Relaxed structures from a DFT study of interstitial O at the coincidence interface of CoAl(110) with Si-terminated 3C-SiC(111)

They can include metastable forms and reference structures, such as a clean host or a free molecule. Learned potentials proposed many of the starting structures, and made any amorphous part.

A slab (Al56C44Co56OSi44, net moment 0.6 μB), relaxed in r2SCAN with the first 38 atoms held:
201
Lattice="0 7.9847 0 -11.2921 0 0 0 0 35.11" pbc="T T F"
Si -11.187 0.045 14.008
Si -6.07 1.523 14.032
Si -9.134 2.209 14.029
Si -0.865 2.932 14.034
Si -3.974 3.649 14.024
Si -7.078 4.422 14.046
Si -10.122 5.13 14.016
Si -8.123 7.303 14.042
Si -2.944 0.818 14.053
Si -1.914 5.816 14.061
Si -5.025 6.6 14.153
C -10.834 1.752 14.62
C -8.781 3.946 14.565
C -4.68 0.401 14.7
C -7.77 1.037 14.666
C -2.584 2.525 14.655
C -5.688 3.203 14.692
C -0.515 4.695 14.684
C -6.773 6.158 14.713
C -9.86 6.859 14.686
C -1.639 7.537 14.672
C -3.655 5.357 14.825
Co -10.761 5.861 16.419
Co -2.365 6.054 16.444
Co -5.13 1.89 16.463
Al -9.284 3.845 16.522
Al -6.524 7.85 16.493
Al -9.372 7.861 16.482
Al -0.927 0.012 16.556
Co -7.895 1.794 16.568
Co -10.766 1.88 16.614
Co -2.351 2.011 16.609
Al -6.412 3.842 16.59
Al -0.85 3.897 16.56
Al -3.637 3.96 16.584
Co -7.697 5.817 16.551
Co -5.023 5.9 16.621
Al -3.747 7.962 16.569
O -11.24 7.666 4.829
Si -11.14 7.851 6.365
Si -2.927 0.613 6.506
Si -6.002 1.349 6.504
Si -9.1 2.067 6.534
Si -0.869 2.767 6.471
Si -3.947 3.502 6.487
Si -7.023 4.25 6.495
Si -10.092 5.009 6.489
Si -4.991 6.45 6.493
Si -8.077 7.152 6.522
Si -1.878 5.73 6.797
C -4.646 0.172 7.133
C -7.724 0.897 7.106
C -10.814 1.591 7.09
C -2.586 2.34 7.109
C -5.661 3.077 7.116
C -8.749 3.8 7.096
C -0.538 4.523 7.055
C -3.608 5.249 7.071
C -6.694 5.976 7.11
C -9.782 6.708 7.135
C -1.563 7.446 7.152
Si -4.654 0.194 9.027
Si -7.73 0.918 9.014
Si -10.809 1.635 8.982
Si -2.598 2.367 9.004
Si -5.672 3.098 9.011
Si -8.749 3.826 8.996
Si -0.537 4.546 9.014
Si -3.623 5.279 9.032
Si -6.703 6.003 9.009
Si -9.78 6.723 9.006
Si -1.575 7.462 9.048
C -9.449 0.461 9.625
C -1.234 1.199 9.632
C -4.312 1.918 9.637
C -7.389 2.644 9.624
C -10.471 3.363 9.603
C -2.26 4.091 9.622
C -5.335 4.824 9.635
C -8.416 5.541 9.632
C -0.213 6.266 9.634
C -3.295 6.996 9.663
C -6.367 7.717 9.651
Si -9.458 0.487 11.512
Si -1.237 1.22 11.523
Si -4.318 1.935 11.528
Si -7.397 2.664 11.518
Si -10.47 3.388 11.507
Si -2.258 4.109 11.521
Si -5.337 4.85 11.542
Si -8.422 5.564 11.52
Si -0.218 6.283 11.524
Si -3.298 7.017 11.565
Si -6.373 7.74 11.552
C -11.182 0.022 12.123
C -6.036 1.481 12.143
C -9.11 2.203 12.119
C -0.893 2.945 12.13
C -3.976 3.663 12.143
C -7.047 4.389 12.148
C -10.142 5.114 12.125
C -2.952 0.763 12.154
C -1.942 5.821 12.165
C -5.008 6.56 12.22
C -8.102 7.285 12.152
Al -9.325 1.876 18.53
Al -6.497 1.877 18.535
Co -10.737 3.902 18.526
Co -7.9 3.865 18.518
Al -9.325 5.871 18.473
Al -0.866 5.914 18.485
Co -7.92 7.844 18.524
Co -10.74 7.869 18.529
Co -5.12 7.889 18.542
Co -2.288 7.928 18.54
Al -3.709 1.912 18.556
Al -0.867 1.917 18.556
Co -5.06 3.893 18.566
Co -2.268 3.93 18.557
Al -6.484 5.87 18.59
Al -3.665 5.921 18.578
Co -10.735 1.899 20.541
Co -7.923 1.893 20.538
Co -5.098 1.898 20.549
Al -9.326 3.891 20.527
Al -6.503 3.888 20.546
Al -0.852 3.904 20.538
Co -10.736 5.889 20.515
Co -7.92 5.875 20.539
Co -2.263 5.905 20.541
Al -9.327 7.876 20.525
Al -6.513 7.88 20.543
Al -3.687 7.894 20.549
Al -0.855 7.89 20.533
Co -2.265 1.903 20.555
Al -3.674 3.901 20.559
Co -5.089 5.892 20.568
Al -9.329 1.897 22.544
Al -0.853 1.898 22.547
Co -10.736 3.897 22.532
Co -7.918 3.892 22.539
Co -5.094 3.89 22.545
Co -2.265 3.897 22.541
Al -9.329 5.888 22.541
Al -0.853 5.892 22.543
Co -10.737 7.884 22.529
Co -7.919 7.884 22.533
Co -5.095 7.89 22.543
Co -2.266 7.885 22.541
Al -6.508 1.897 22.551
Al -3.68 1.897 22.555
Al -6.506 5.888 22.551
Al -3.678 5.893 22.554
Co -10.738 1.897 24.54
Co -7.917 1.896 24.539
Co -5.093 1.897 24.547
Co -2.268 1.897 24.541
Al -9.328 3.894 24.543
Al -6.506 3.893 24.546
Al -3.68 3.893 24.547
Al -0.855 3.894 24.544
Co -10.737 5.89 24.54
Co -7.918 5.891 24.538
Co -5.093 5.89 24.543
Co -2.266 5.888 24.541
Al -9.329 7.885 24.542
Al -6.505 7.886 24.545
Al -3.68 7.886 24.546
Al -0.856 7.885 24.543
Co -10.738 3.892 26.516
Co -7.916 3.893 26.516
Co -5.092 3.895 26.517
Co -2.268 3.892 26.517
Co -10.738 7.887 26.516
Co -7.916 7.886 26.517
Co -5.093 7.884 26.517
Co -2.268 7.886 26.516
Al -9.326 1.897 26.584
Al -6.504 1.897 26.584
Al -3.681 1.897 26.585
Al -0.858 1.897 26.584
Al -9.327 5.89 26.583
Al -6.506 5.89 26.584
Al -3.679 5.89 26.584
Al -0.857 5.89 26.584
Co -10.738 1.897 28.571
Co -7.916 1.898 28.57
Co -5.092 1.897 28.57
Co -2.269 1.897 28.571
Al -9.327 3.893 28.595
Al -6.504 3.894 28.595
Al -3.68 3.893 28.596
Al -0.858 3.893 28.596
Co -10.738 5.89 28.57
Co -7.916 5.889 28.57
Co -5.092 5.89 28.572
Co -2.268 5.89 28.57
Al -9.326 7.886 28.596
Al -6.505 7.885 28.596
Al -3.68 7.885 28.596
Al -0.858 7.885 28.596

A slab (Al56C44Co56OSi44, net moment 0.4 μB), relaxed in r2SCAN with the first 38 atoms held:
201
Lattice="0 7.9847 0 -11.2921 0 0 0 0 35.11" pbc="T T F"
Si -11.187 0.045 14.008
Si -6.07 1.523 14.032
Si -9.134 2.209 14.029
Si -0.865 2.932 14.034
Si -3.974 3.649 14.024
Si -7.078 4.422 14.046
Si -10.122 5.13 14.016
Si -8.123 7.303 14.042
Si -2.944 0.818 14.053
Si -1.914 5.816 14.061
Si -5.025 6.6 14.153
C -10.834 1.752 14.62
C -8.781 3.946 14.565
C -4.68 0.401 14.7
C -7.77 1.037 14.666
C -2.584 2.525 14.655
C -5.688 3.203 14.692
C -0.515 4.695 14.684
C -6.773 6.158 14.713
C -9.86 6.859 14.686
C -1.639 7.537 14.672
C -3.655 5.357 14.825
Co -10.761 5.861 16.419
Co -2.365 6.054 16.444
Co -5.13 1.89 16.463
Al -9.284 3.845 16.522
Al -6.524 7.85 16.493
Al -9.372 7.861 16.482
Al -0.927 0.012 16.556
Co -7.895 1.794 16.568
Co -10.766 1.88 16.614
Co -2.351 2.011 16.609
Al -6.412 3.842 16.59
Al -0.85 3.897 16.56
Al -3.637 3.96 16.584
Co -7.697 5.817 16.551
Co -5.023 5.9 16.621
Al -3.747 7.962 16.569
Si -2.924 0.62 6.511
Si -5.999 1.348 6.518
Si -9.079 2.07 6.507
Si -0.871 2.796 6.5
Si -3.949 3.526 6.508
Si -7.025 4.251 6.507
Si -10.114 4.976 6.502
Si -1.899 5.706 6.507
Si -4.978 6.435 6.508
Si -8.06 7.16 6.51
Si -11.139 7.878 6.507
C -4.64 0.17 7.129
C -7.718 0.895 7.124
C -10.801 1.618 7.106
C -2.589 2.346 7.112
C -5.665 3.075 7.122
C -8.747 3.799 7.106
C -0.54 4.52 7.108
C -3.618 5.253 7.114
C -6.697 5.978 7.112
C -9.778 6.697 7.113
C -1.565 7.426 7.122
Si -4.648 0.194 9.027
Si -7.725 0.918 9.021
Si -10.808 1.645 9.005
Si -2.596 2.373 9.009
Si -5.672 3.103 9.018
Si -8.752 3.823 9.004
Si -0.545 4.545 9.004
Si -3.622 5.279 9.015
Si -6.699 6.002 9.013
Si -9.784 6.722 9.011
Si -1.574 7.452 9.02
C -9.448 0.458 9.627
C -1.235 1.192 9.628
C -4.312 1.918 9.639
C -7.389 2.645 9.632
C -10.47 3.367 9.62
C -2.262 4.094 9.629
C -5.336 4.826 9.645
C -8.417 5.543 9.63
C -0.215 6.265 9.629
C -3.29 6.996 9.656
C -6.363 7.716 9.654
Si -9.457 0.485 11.516
Si -1.238 1.219 11.519
Si -4.317 1.936 11.529
Si -7.396 2.664 11.522
Si -10.47 3.388 11.512
Si -2.259 4.11 11.518
Si -5.338 4.851 11.542
Si -8.423 5.565 11.52
Si -0.22 6.284 11.519
Si -3.295 7.017 11.558
Si -6.369 7.739 11.553
C -11.182 0.022 12.125
C -6.035 1.481 12.146
C -9.109 2.202 12.125
C -0.894 2.944 12.133
C -3.977 3.663 12.147
C -10.143 5.115 12.128
C -2.951 0.763 12.156
C -7.048 4.39 12.153
C -1.941 5.821 12.166
C -5.005 6.561 12.222
C -8.1 7.285 12.153
Al -9.325 1.876 18.53
Al -6.497 1.878 18.535
Co -10.737 3.902 18.526
Co -7.9 3.865 18.519
Al -9.325 5.872 18.473
Al -0.865 5.915 18.485
Co -7.92 7.844 18.524
Co -10.74 7.87 18.529
Co -5.12 7.89 18.543
Co -2.287 7.928 18.541
Al -3.709 1.913 18.556
Al -0.867 1.917 18.556
Co -5.059 3.894 18.566
Co -2.268 3.93 18.557
Al -6.484 5.871 18.589
Al -3.665 5.921 18.577
Co -10.734 1.899 20.543
Co -7.923 1.892 20.54
Co -5.099 1.898 20.549
Al -9.326 3.892 20.528
Al -6.503 3.888 20.546
Al -0.852 3.904 20.537
Co -10.736 5.891 20.515
Co -7.92 5.877 20.54
Co -2.262 5.905 20.54
Al -9.328 7.877 20.527
Al -6.513 7.881 20.544
Al -0.854 7.89 20.535
Co -2.265 1.904 20.555
Al -3.674 3.901 20.558
Co -5.089 5.893 20.567
Al -3.686 7.895 20.55
Al -9.329 1.898 22.547
Al -0.854 1.898 22.547
Co -10.735 3.897 22.533
Co -7.917 3.893 22.54
Co -5.094 3.891 22.545
Co -2.265 3.897 22.541
Al -9.329 5.889 22.541
Al -6.506 5.889 22.549
Al -3.678 5.894 22.549
Al -0.853 5.893 22.541
Co -10.737 7.885 22.537
Co -7.92 7.885 22.542
Co -5.096 7.89 22.544
Co -2.264 7.886 22.542
Al -6.508 1.897 22.551
Al -3.68 1.897 22.554
Co -10.74 1.897 24.547
Co -7.914 1.896 24.546
Co -5.095 1.896 24.546
Co -2.265 1.897 24.541
Al -9.327 3.894 24.542
Al -6.502 3.892 24.544
Al -3.68 3.892 24.545
Al -0.858 3.893 24.543
Co -10.737 5.889 24.542
Co -7.917 5.89 24.541
Co -5.092 5.891 24.538
Co -2.267 5.89 24.535
Al -3.68 7.887 24.541
Al -9.329 7.885 24.554
Al -6.509 7.887 24.556
Al -0.851 7.886 24.553
Co -10.745 3.895 26.523
Co -7.909 3.896 26.523
Co -5.089 3.891 26.517
Co -2.27 3.888 26.517
Co -5.089 7.885 26.514
Co -2.272 7.887 26.513
Al -9.327 1.908 26.552
Al -6.504 1.898 26.592
Al -3.68 1.894 26.577
Al -0.856 1.897 26.591
Al -9.327 5.886 26.562
Al -6.488 5.887 26.565
Al -3.679 5.887 26.577
Al -0.874 5.888 26.564
Co -10.721 7.892 26.569
Co -7.931 7.892 26.572
Al -9.328 4.006 28.526
Co -10.69 1.917 28.642
Co -7.964 1.92 28.639
Co -5.087 1.887 28.564
Co -2.272 1.888 28.565
Al -6.483 3.874 28.605
Al -3.679 3.89 28.601
Al -0.877 3.875 28.606
Co -10.801 5.857 28.562
Co -7.852 5.854 28.564
Co -5.09 5.88 28.56
Co -2.27 5.879 28.558
Al -6.471 7.879 28.578
Al -3.679 7.871 28.6
Al -0.89 7.878 28.578
Al -9.327 7.716 28.665
O -9.326 1.166 29.718

A slab (Al56C44Co56OSi44, net moment 1.3 μB), relaxed in r2SCAN with the first 38 atoms held:
201
Lattice="0 7.9847 0 -11.2921 0 0 0 0 35.11" pbc="T T F"
Si -11.187 0.045 14.008
Si -6.07 1.523 14.032
Si -9.134 2.209 14.029
Si -0.865 2.932 14.034
Si -3.974 3.649 14.024
Si -7.078 4.422 14.046
Si -10.122 5.13 14.016
Si -8.123 7.303 14.042
Si -2.944 0.818 14.053
Si -1.914 5.816 14.061
Si -5.025 6.6 14.153
C -10.834 1.752 14.62
C -8.781 3.946 14.565
C -4.68 0.401 14.7
C -7.77 1.037 14.666
C -2.584 2.525 14.655
C -5.688 3.203 14.692
C -0.515 4.695 14.684
C -6.773 6.158 14.713
C -9.86 6.859 14.686
C -1.639 7.537 14.672
C -3.655 5.357 14.825
Co -10.761 5.861 16.419
Co -2.365 6.054 16.444
Co -5.13 1.89 16.463
Al -9.284 3.845 16.522
Al -6.524 7.85 16.493
Al -9.372 7.861 16.482
Al -0.927 0.012 16.556
Co -7.895 1.794 16.568
Co -10.766 1.88 16.614
Co -2.351 2.011 16.609
Al -6.412 3.842 16.59
Al -0.85 3.897 16.56
Al -3.637 3.96 16.584
Co -7.697 5.817 16.551
Co -5.023 5.9 16.621
Al -3.747 7.962 16.569
Si -2.928 0.619 6.514
Si -5.999 1.348 6.52
Si -9.077 2.068 6.508
Si -0.87 2.793 6.502
Si -3.948 3.526 6.508
Si -7.023 4.25 6.508
Si -10.111 4.974 6.5
Si -1.896 5.708 6.505
Si -4.977 6.436 6.509
Si -8.056 7.156 6.509
Si -11.141 7.879 6.505
C -4.642 0.169 7.134
C -7.717 0.893 7.125
C -10.799 1.618 7.109
C -2.589 2.346 7.112
C -5.664 3.075 7.122
C -8.746 3.798 7.106
C -0.539 4.52 7.105
C -3.616 5.254 7.112
C -6.695 5.977 7.115
C -9.778 6.698 7.107
C -1.566 7.429 7.122
Si -4.649 0.193 9.03
Si -7.725 0.918 9.022
Si -10.808 1.645 9.006
Si -2.596 2.373 9.009
Si -5.671 3.102 9.019
Si -8.752 3.822 9.004
Si -0.544 4.545 9.002
Si -3.621 5.279 9.014
Si -6.699 6.001 9.015
Si -9.785 6.723 9.007
Si -1.575 7.454 9.019
C -9.448 0.458 9.627
C -1.235 1.193 9.629
C -4.311 1.918 9.64
C -7.388 2.644 9.632
C -10.47 3.367 9.62
C -2.262 4.094 9.628
C -5.335 4.826 9.645
C -8.417 5.543 9.629
C -0.215 6.265 9.628
C -3.29 6.996 9.658
C -6.364 7.716 9.656
Si -9.457 0.485 11.515
Si -1.238 1.219 11.519
Si -4.317 1.936 11.53
Si -7.396 2.664 11.522
Si -10.47 3.388 11.512
Si -2.259 4.11 11.518
Si -5.337 4.851 11.542
Si -8.424 5.565 11.52
Si -0.22 6.284 11.518
Si -3.295 7.017 11.558
Si -6.37 7.739 11.554
C -11.182 0.021 12.125
C -6.035 1.481 12.146
C -9.109 2.201 12.125
C -0.894 2.944 12.133
C -3.977 3.663 12.147
C -10.143 5.116 12.128
C -2.952 0.763 12.156
C -7.049 4.39 12.152
C -1.941 5.821 12.166
C -5.005 6.56 12.222
C -8.101 7.285 12.154
Al -9.325 1.876 18.53
Al -6.496 1.878 18.536
Co -10.737 3.902 18.525
Co -7.9 3.865 18.519
Al -9.325 5.871 18.473
Al -0.866 5.914 18.486
Co -7.92 7.843 18.524
Co -10.741 7.869 18.528
Co -5.119 7.889 18.543
Co -2.287 7.927 18.541
Al -3.709 1.912 18.557
Al -0.867 1.917 18.556
Co -5.059 3.892 18.566
Co -2.268 3.93 18.558
Al -6.483 5.87 18.59
Al -3.665 5.921 18.579
Co -10.734 1.9 20.539
Co -7.923 1.892 20.539
Al -9.327 3.891 20.527
Al -6.503 3.887 20.547
Al -0.852 3.903 20.538
Co -10.736 5.888 20.514
Co -7.921 5.875 20.54
Co -2.262 5.905 20.542
Al -9.328 7.876 20.526
Al -6.513 7.88 20.544
Al -0.854 7.89 20.534
Co -5.098 1.897 20.551
Co -2.264 1.902 20.557
Al -3.673 3.901 20.56
Co -5.089 5.892 20.57
Al -3.686 7.894 20.551
Al -9.331 1.897 22.547
Al -0.851 1.897 22.55
Co -10.736 3.897 22.531
Co -7.92 3.892 22.54
Co -5.093 3.889 22.547
Co -2.262 3.896 22.543
Al -9.332 5.888 22.544
Al -0.85 5.892 22.546
Co -10.737 7.883 22.526
Co -7.92 7.883 22.536
Co -5.094 7.889 22.545
Co -2.265 7.884 22.544
Al -6.51 1.895 22.553
Al -3.677 1.896 22.556
Al -6.509 5.888 22.552
Al -3.675 5.893 22.556
Co -10.737 1.899 24.542
Co -7.921 1.894 24.544
Co -5.093 1.896 24.544
Co -2.264 1.896 24.546
Al -6.509 3.893 24.545
Al -3.677 3.893 24.546
Co -10.737 5.888 24.543
Co -7.922 5.892 24.543
Co -5.093 5.889 24.54
Co -2.262 5.889 24.545
Al -9.332 7.885 24.548
Al -0.852 7.885 24.549
Al -9.332 3.893 24.551
Al -0.85 3.894 24.553
Al -6.505 7.886 24.55
Al -3.679 7.886 24.551
Co -10.738 3.89 26.547
Co -7.914 3.893 26.518
Co -5.092 3.895 26.51
Co -2.27 3.892 26.52
Co -10.738 7.887 26.517
Co -7.913 7.886 26.535
Co -5.092 7.883 26.527
Co -2.271 7.885 26.534
Al -9.329 1.892 26.596
Al -6.499 1.898 26.573
Al -3.686 1.898 26.573
Al -0.854 1.892 26.596
Al -9.33 5.894 26.595
Al -6.501 5.888 26.573
Al -3.683 5.888 26.573
Al -0.853 5.893 26.596
Co -10.738 1.867 28.643
Co -7.887 1.916 28.551
Co -5.092 1.898 28.554
Co -2.297 1.914 28.551
Al -9.316 3.893 28.584
Al -6.488 3.893 28.593
Al -3.695 3.893 28.594
Al -0.868 3.893 28.584
Co -10.738 5.92 28.639
Co -7.888 5.871 28.551
Co -5.092 5.888 28.556
Co -2.295 5.871 28.551
Al -9.225 7.885 28.65
Al -6.491 7.885 28.625
Al -3.693 7.885 28.624
Al -0.958 7.885 28.649
O -10.738 7.899 29.613

A slab (Al56C44Co56Si44, net moment 7.4 μB), relaxed in r2SCAN with the first 38 atoms held:
200
Lattice="0 7.9847 0 -11.2921 0 0 0 0 35.11" pbc="T T F"
Si -11.188 0.045 14.008
Si -6.07 1.522 14.032
Si -9.134 2.208 14.029
Si -0.865 2.932 14.034
Si -3.974 3.649 14.024
Si -7.078 4.422 14.046
Si -10.122 5.13 14.016
Si -8.123 7.303 14.042
Si -2.944 0.818 14.052
Si -1.915 5.816 14.061
Si -5.025 6.599 14.153
C -10.834 1.752 14.62
C -8.781 3.946 14.565
C -4.68 0.401 14.7
C -7.771 1.037 14.666
C -2.584 2.525 14.655
C -5.688 3.203 14.692
C -0.516 4.694 14.684
C -6.774 6.158 14.713
C -9.86 6.858 14.686
C -1.639 7.537 14.672
C -3.655 5.357 14.825
Co -10.761 5.861 16.419
Co -2.365 6.054 16.444
Co -5.13 1.89 16.463
Al -9.284 3.845 16.522
Al -6.525 7.849 16.493
Al -9.372 7.861 16.482
Al -0.927 0.012 16.556
Co -7.895 1.794 16.568
Co -10.766 1.88 16.613
Co -2.351 2.011 16.609
Al -6.412 3.841 16.59
Al -0.85 3.896 16.56
Al -3.637 3.96 16.584
Co -7.697 5.817 16.551
Co -5.023 5.899 16.621
Al -3.747 7.963 16.57
Si -2.931 0.624 6.509
Si -6.002 1.351 6.515
Si -9.081 2.072 6.505
Si -0.874 2.8 6.498
Si -3.953 3.532 6.506
Si -7.028 4.255 6.505
Si -10.111 4.978 6.498
Si -1.903 5.707 6.503
Si -4.979 6.435 6.511
Si -8.057 7.156 6.51
Si -11.142 7.88 6.505
C -4.645 0.169 7.13
C -7.72 0.892 7.123
C -10.803 1.619 7.107
C -2.592 2.348 7.11
C -5.668 3.075 7.12
C -8.748 3.797 7.108
C -0.539 4.523 7.105
C -3.619 5.253 7.12
C -6.696 5.976 7.121
C -9.778 6.699 7.112
C -1.569 7.428 7.119
Si -4.648 0.192 9.028
Si -7.725 0.916 9.021
Si -10.808 1.644 9.005
Si -2.596 2.372 9.008
Si -5.671 3.101 9.018
Si -8.752 3.821 9.006
Si -0.543 4.545 9.003
Si -3.622 5.278 9.019
Si -6.699 6 9.019
Si -9.784 6.722 9.01
Si -1.575 7.452 9.018
C -9.448 0.458 9.626
C -1.235 1.192 9.627
C -4.311 1.918 9.638
C -7.388 2.643 9.631
C -10.47 3.366 9.619
C -2.26 4.093 9.628
C -5.335 4.824 9.647
C -8.418 5.542 9.631
C -0.215 6.265 9.628
C -3.29 6.996 9.657
C -6.363 7.716 9.655
Si -9.457 0.485 11.515
Si -1.238 1.219 11.518
Si -4.317 1.936 11.528
Si -7.396 2.664 11.522
Si -10.47 3.388 11.511
Si -2.258 4.11 11.518
Si -5.337 4.85 11.543
Si -8.424 5.565 11.521
Si -0.221 6.284 11.518
Si -3.294 7.018 11.558
Si -6.369 7.739 11.553
C -11.182 0.022 12.124
C -6.035 1.481 12.145
C -9.109 2.202 12.124
C -0.893 2.944 12.132
C -3.976 3.663 12.147
C -10.144 5.116 12.127
C -2.951 0.763 12.155
C -7.049 4.389 12.152
C -1.941 5.821 12.165
C -5.005 6.56 12.221
C -8.101 7.285 12.153
Al -9.325 1.876 18.529
Al -6.496 1.878 18.535
Co -10.737 3.902 18.526
Co -7.9 3.865 18.519
Al -9.324 5.871 18.473
Al -0.866 5.914 18.486
Co -7.92 7.844 18.524
Co -10.74 7.869 18.529
Co -5.119 7.889 18.543
Co -2.287 7.928 18.541
Al -3.709 1.912 18.556
Al -0.867 1.917 18.556
Co -5.059 3.893 18.566
Co -2.268 3.93 18.558
Al -6.483 5.87 18.59
Al -3.665 5.921 18.578
Co -10.734 1.899 20.541
Co -7.923 1.893 20.539
Co -5.098 1.898 20.549
Al -9.326 3.891 20.528
Al -6.502 3.888 20.547
Al -0.852 3.904 20.538
Co -10.736 5.889 20.516
Co -7.92 5.875 20.54
Co -2.263 5.905 20.542
Al -9.327 7.876 20.525
Al -6.513 7.88 20.543
Al -3.686 7.894 20.55
Al -0.855 7.89 20.534
Co -2.265 1.903 20.556
Al -3.674 3.901 20.559
Co -5.088 5.892 20.569
Al -9.329 1.897 22.545
Al -0.853 1.898 22.548
Co -10.736 3.897 22.532
Co -7.918 3.892 22.539
Co -5.093 3.89 22.546
Co -2.265 3.896 22.542
Al -9.329 5.888 22.542
Al -0.853 5.892 22.544
Co -10.736 7.884 22.529
Co -7.919 7.884 22.533
Co -5.094 7.89 22.543
Co -2.266 7.885 22.541
Al -6.508 1.896 22.552
Al -3.679 1.897 22.555
Al -6.506 5.888 22.551
Al -3.678 5.893 22.555
Co -10.737 1.897 24.541
Co -7.917 1.896 24.54
Co -5.093 1.897 24.547
Co -2.267 1.897 24.541
Al -9.327 3.894 24.543
Al -6.506 3.893 24.546
Al -3.68 3.893 24.547
Al -0.854 3.894 24.545
Co -10.737 5.89 24.541
Co -7.918 5.891 24.539
Co -5.093 5.89 24.543
Co -2.266 5.888 24.541
Al -9.329 7.885 24.543
Al -6.505 7.886 24.546
Al -3.68 7.886 24.546
Al -0.855 7.885 24.543
Co -10.738 3.892 26.517
Co -7.916 3.893 26.516
Co -5.092 3.895 26.518
Co -2.268 3.892 26.518
Co -10.738 7.887 26.517
Co -7.916 7.886 26.517
Co -5.092 7.883 26.518
Co -2.268 7.886 26.517
Al -9.326 1.897 26.584
Al -6.504 1.897 26.585
Al -3.68 1.897 26.585
Al -0.857 1.897 26.584
Al -9.327 5.89 26.584
Al -6.506 5.89 26.585
Al -3.678 5.889 26.585
Al -0.856 5.89 26.584
Co -10.738 1.897 28.571
Co -7.915 1.898 28.571
Co -5.092 1.897 28.57
Co -2.269 1.897 28.571
Al -9.326 3.893 28.596
Al -6.504 3.893 28.596
Al -3.679 3.893 28.597
Al -0.858 3.893 28.597
Co -10.738 5.889 28.571
Co -7.916 5.889 28.57
Co -5.092 5.89 28.572
Co -2.268 5.89 28.57
Al -9.326 7.886 28.597
Al -6.505 7.885 28.597
Al -3.68 7.885 28.596
Al -0.857 7.885 28.596
